Relaxed surfaces of Se19Bi26ThS3 (R3)

Miller indices refer to the conventional cell with roughly a = 11.2 Å, c = 40.2 Å. A slab's termination, or an adsorbate's site, needn't be the most stable one. Unless it was free, the lattice is the bulk crystal's, which may come from another functional.

A (0001) slab (26 Bi, 3 S, 19 Se and 1 Th atoms), relaxed in r2SCAN+rVV10 with the first 21 atoms held:
49
Lattice="11.3397 0 0 -5.6698 9.8205 0 0 0 26.5163" pbc="T T F"
Se 2.45 0.453 12.094
Se 9.722 1.896 12.094
Se 5.67 3.273 12.072
Se 1.555 4.621 12.07
Se -2.446 6.163 12.07
Se 4.837 7.472 12.094
Se 0.891 8.857 12.07
Bi 7.308 1.416 13.548
Bi 3.242 2.784 13.548
Bi 6.46 5.621 13.548
Bi 0 0 13.601
Bi -0.768 4.193 13.569
Bi 2.423 7.059 13.569
Bi -1.655 8.39 13.569
Se 0.769 2.347 15.386
Se -4.022 7.981 15.386
Se 3.253 9.314 15.386
Se 4.899 1.049 15.457
Se 7.982 3.718 15.457
Se 4.129 5.053 15.457
Se 0 6.547 15.465
Bi 7.339 1.414 7.814
Bi 3.226 2.758 7.814
Bi -0.781 4.165 7.798
Bi 6.445 5.648 7.814
Bi 2.453 7.061 7.798
Bi -1.672 8.414 7.798
Se 0 0 8.277
Bi 4.893 0.906 9.525
Bi 8.109 3.785 9.525
Bi 4.008 5.13 9.525
Bi 0 6.547 9.497
Bi 0.822 2.34 9.6
Bi -4.054 7.938 9.6
Bi 3.232 9.363 9.6
Bi 2.422 0.472 17.278
Bi 9.72 1.862 17.278
Th 5.67 3.273 17.329
Bi 1.603 4.677 17.294
Bi -2.421 6.093 17.294
Bi 4.867 7.487 17.278
Bi 0.817 8.87 17.294
S 7.308 1.405 18.531
S 3.232 2.789 18.531
S 6.469 5.627 18.531
Se 0 0 18.725
Se -0.817 4.198 18.722
Se 2.442 7.014 18.722
Se -1.626 8.428 18.722

A (0001) slab (26 Bi, 3 S, 19 Se and 1 Th atoms), relaxed in r2SCAN+rVV10 with the first 21 atoms held:
49
Lattice="11.3397 0 0 -5.6698 9.8205 0 0 0 26.5326" pbc="T T F"
Se 1.647 4.707 11.126
Se -2.417 6.04 11.126
Se 0.769 8.894 11.126
Se 2.312 0.445 11.197
Se 9.798 1.78 11.197
Se 5.67 3.273 11.205
Se 4.899 7.596 11.197
Bi 7.276 1.398 12.988
Bi 3.243 2.82 12.988
Bi -0.816 4.202 12.969
Bi 6.491 5.602 12.988
Bi 2.439 7.013 12.969
Bi -1.623 8.426 12.969
Th 0 0 13.06
S 0.786 2.352 14.28
S -4.026 7.964 14.28
S 3.24 9.325 14.28
Se 4.866 0.943 14.446
Se 8.09 3.742 14.446
Se 4.054 5.135 14.446
Se 0 6.547 14.443
Se 0 0 7.799
Se 7.239 1.374 7.809
Se 3.241 2.864 7.809
Se -0.836 4.202 7.808
Se 6.53 5.582 7.809
Se 2.449 6.995 7.808
Se -1.613 8.443 7.808
Bi 0.793 2.355 9.228
Bi -4.027 7.956 9.228
Bi 3.234 9.329 9.228
Bi 4.902 0.926 9.256
Bi 8.087 3.782 9.256
Bi 4.02 5.113 9.256
Bi 0 6.547 9.276
Bi 2.416 0.49 16.951
Bi 9.708 1.848 16.951
Bi 1.653 4.718 16.956
Bi -2.41 6.03 16.956
Bi 4.886 7.483 16.951
Bi 0.758 8.893 16.956
Se 5.67 3.273 17.278
Bi 0 0 18.734
Bi 7.24 1.441 18.664
Bi 3.297 2.83 18.664
Bi -0.775 4.161 18.696
Bi 6.472 5.55 18.664
Bi 2.454 7.069 18.696
Bi -1.679 8.411 18.696
